Relaxed structures: P63/mmc MnAs(10-10) on I4/mmm La2O2Te(101)

4 cells of MnAs(10-10) on 3 of La2O2Te(101), with [1-210] along [1-1-1]; the film is strained by +3.9% and −4.3% in the plane and +0.2% along its normal. The learned potential PET-MAD placed the film on the substrate, for up to three pairs of terminations. DFT then relaxed up to 6 Å on each side of the interface, with the rest of the substrate held and the rest of the film rigid, and the same atoms of each slab alone.

The interface (32 As, 30 La, 32 Mn, 30 O and 15 Te atoms), relaxed in r2SCAN+rVV10:
139
Lattice="2.0565 6.8511 0 -12.339 0 0 0 0 46.08" pbc="T T F"
La -8.226 0.404 6.782
La -4.113 0.404 6.782
La 0 0.404 6.782
O -10.283 1.404 6.919
O -6.17 1.404 6.919
O -2.057 1.404 6.919
Te -8.225 4.809 7.842
Te -4.112 4.809 7.842
Te 0.001 4.809 7.842
O -8.226 1.133 8.882
O -4.113 1.133 8.882
O 0 1.133 8.882
La -10.282 2.303 9.134
La -6.169 2.303 9.134
La -2.056 2.303 9.134
La -10.283 6.239 10.517
La -6.17 6.239 10.517
La -2.057 6.239 10.517
O -10.283 0.578 10.818
O -6.17 0.578 10.818
O -2.057 0.578 10.818
Te -8.226 3.704 11.791
Te -4.113 3.704 11.791
Te 0 3.704 11.791
O -10.283 6.821 12.772
O -6.17 6.821 12.772
O -2.057 6.821 12.772
La -10.283 1.11 13.13
La -6.169 1.11 13.13
La -2.057 1.11 13.13
La -10.283 5.063 14.374
La -6.169 5.063 14.374
La -2.057 5.063 14.374
O -8.226 6.203 14.733
O -4.113 6.203 14.733
O 0 6.203 14.733
Te -8.226 2.469 15.714
Te -4.113 2.469 15.714
Te 0 2.469 15.714
O -10.283 5.586 16.695
O -6.17 5.586 16.695
O -2.057 5.586 16.695
La -8.226 6.726 17.054
La -4.113 6.726 17.054
La 0 6.726 17.054
La -10.283 3.829 18.298
La -6.169 3.829 18.298
La -2.056 3.829 18.298
O -8.226 4.969 18.657
O -4.113 4.969 18.657
O 0 4.969 18.657
Te -8.226 1.235 19.637
Te -4.113 1.235 19.637
Te 0 1.235 19.637
O -10.286 4.366 20.606
O -6.169 4.354 20.612
O -2.057 4.355 20.613
La -8.224 5.524 20.938
La -4.115 5.512 20.949
La -0.006 5.521 20.94
La -10.284 2.619 22.279
La -6.181 2.627 22.314
La -2.052 2.633 22.318
O -8.23 3.79 22.545
O -4.111 3.767 22.56
O -0.005 3.793 22.565
Te -8.227 0.077 23.633
Te -4.097 0.074 23.616
Te -0.014 0.087 23.62
O -10.284 3.425 24.431
O -6.212 3.47 24.504
O -2.028 3.454 24.53
La -8.248 4.438 24.738
La -4.115 4.396 24.771
La 0.019 4.404 24.764
As -11.16 0.961 27.391
As -4.459 2.677 27.494
As -10.159 4.42 27.489
As -3.437 6.102 27.459
Mn -3.642 0.551 28.617
Mn -6.336 1.378 28.592
Mn -9.314 2.261 28.596
Mn 0.357 3.048 28.627
Mn -2.611 3.994 28.631
Mn -5.296 4.794 28.645
Mn -8.29 5.728 28.634
Mn 1.389 6.549 28.621
As -8.334 0.115 29.555
As -1.657 1.827 29.569
As -7.309 3.538 29.555
As -0.601 5.246 29.564
As -4.996 0.966 30.77
As -10.645 2.67 30.769
As -3.955 4.389 30.782
As -9.618 6.11 30.779
Mn -9.732 0.532 31.806
Mn -0.246 1.4 31.808
Mn -3.056 2.239 31.809
Mn -5.905 3.11 31.797
Mn -8.709 3.958 31.797
Mn 0.784 4.817 31.801
Mn -2.017 5.675 31.798
Mn -4.872 6.534 31.806
As -2.163 0.107 32.897
As -7.819 1.82 32.897
As -1.135 3.533 32.897
As -6.79 5.245 32.897
As -11.161 0.964 33.977
As -4.477 2.676 33.977
As -10.132 4.389 33.977
As -3.449 6.102 33.977
Mn -3.577 0.535 35.058
Mn -6.405 1.392 35.058
Mn -9.232 2.248 35.058
Mn 0.279 3.104 35.058
Mn -2.549 3.961 35.058
Mn -5.377 4.817 35.058
Mn -8.204 5.674 35.058
Mn 1.307 6.53 35.058
As -8.333 0.107 36.139
As -1.649 1.82 36.139
As -7.305 3.533 36.139
As -0.621 5.245 36.139
As -4.991 0.964 37.219
As -10.646 2.676 37.219
As -3.963 4.389 37.219
As -9.618 6.102 37.219
Mn -9.747 0.535 38.3
Mn -0.235 1.392 38.3
Mn -3.063 2.248 38.3
Mn -5.891 3.104 38.3
Mn -8.718 3.961 38.3
Mn 0.793 4.817 38.3
Mn -2.035 5.674 38.3
Mn -4.863 6.53 38.3
As -2.163 0.107 39.38
As -7.819 1.82 39.38
As -1.135 3.533 39.38
As -6.79 5.245 39.38

The strained slab of P63/mmc MnAs(10-10) alone (32 As and 32 Mn atoms), relaxed in r2SCAN+rVV10:
64
Lattice="2.0565 6.8511 0 -12.339 0 0 0 0 25.6" pbc="T T F"
As -11.175 0.931 6.808
As -4.491 2.643 6.808
As -10.146 4.356 6.808
As -3.463 6.069 6.808
Mn -3.668 0.526 7.967
Mn -6.342 1.336 7.966
Mn -9.324 2.239 7.967
Mn 0.341 3.049 7.966
Mn -2.64 3.952 7.967
Mn -5.314 4.761 7.966
Mn -8.296 5.664 7.967
Mn 1.369 6.474 7.966
As -8.347 0.074 8.926
As -1.663 1.787 8.926
As -7.319 3.5 8.926
As -0.635 5.213 8.926
As -5.006 0.931 10.131
As -10.661 2.643 10.131
As -3.978 4.356 10.131
As -9.633 6.069 10.131
Mn -9.75 0.498 11.161
Mn -0.261 1.363 11.163
Mn -3.066 2.211 11.161
Mn -5.916 3.076 11.163
Mn -8.722 3.924 11.161
Mn 0.767 4.789 11.163
Mn -2.038 5.636 11.161
Mn -4.888 6.501 11.163
As -2.178 0.074 12.26
As -7.833 1.787 12.26
As -1.15 3.5 12.26
As -6.805 5.213 12.26
As -11.175 0.931 13.34
As -4.492 2.643 13.34
As -10.147 4.356 13.34
As -3.463 6.069 13.34
Mn -3.592 0.502 14.421
Mn -6.42 1.359 14.421
Mn -9.247 2.215 14.421
Mn 0.264 3.072 14.421
Mn -2.564 3.928 14.421
Mn -5.391 4.784 14.421
Mn -8.219 5.641 14.421
Mn 1.292 6.497 14.421
As -8.348 0.074 15.501
As -1.664 1.787 15.501
As -7.319 3.5 15.501
As -0.636 5.213 15.501
As -5.006 0.931 16.582
As -10.661 2.643 16.582
As -3.978 4.356 16.582
As -9.633 6.069 16.582
Mn -9.761 0.502 17.662
Mn -0.25 1.359 17.662
Mn -3.078 2.215 17.662
Mn -5.905 3.072 17.662
Mn -8.733 3.928 17.662
Mn 0.778 4.784 17.662
Mn -2.05 5.641 17.662
Mn -4.877 6.497 17.662
As -2.178 0.074 18.743
As -7.833 1.787 18.743
As -1.15 3.5 18.743
As -6.805 5.213 18.743
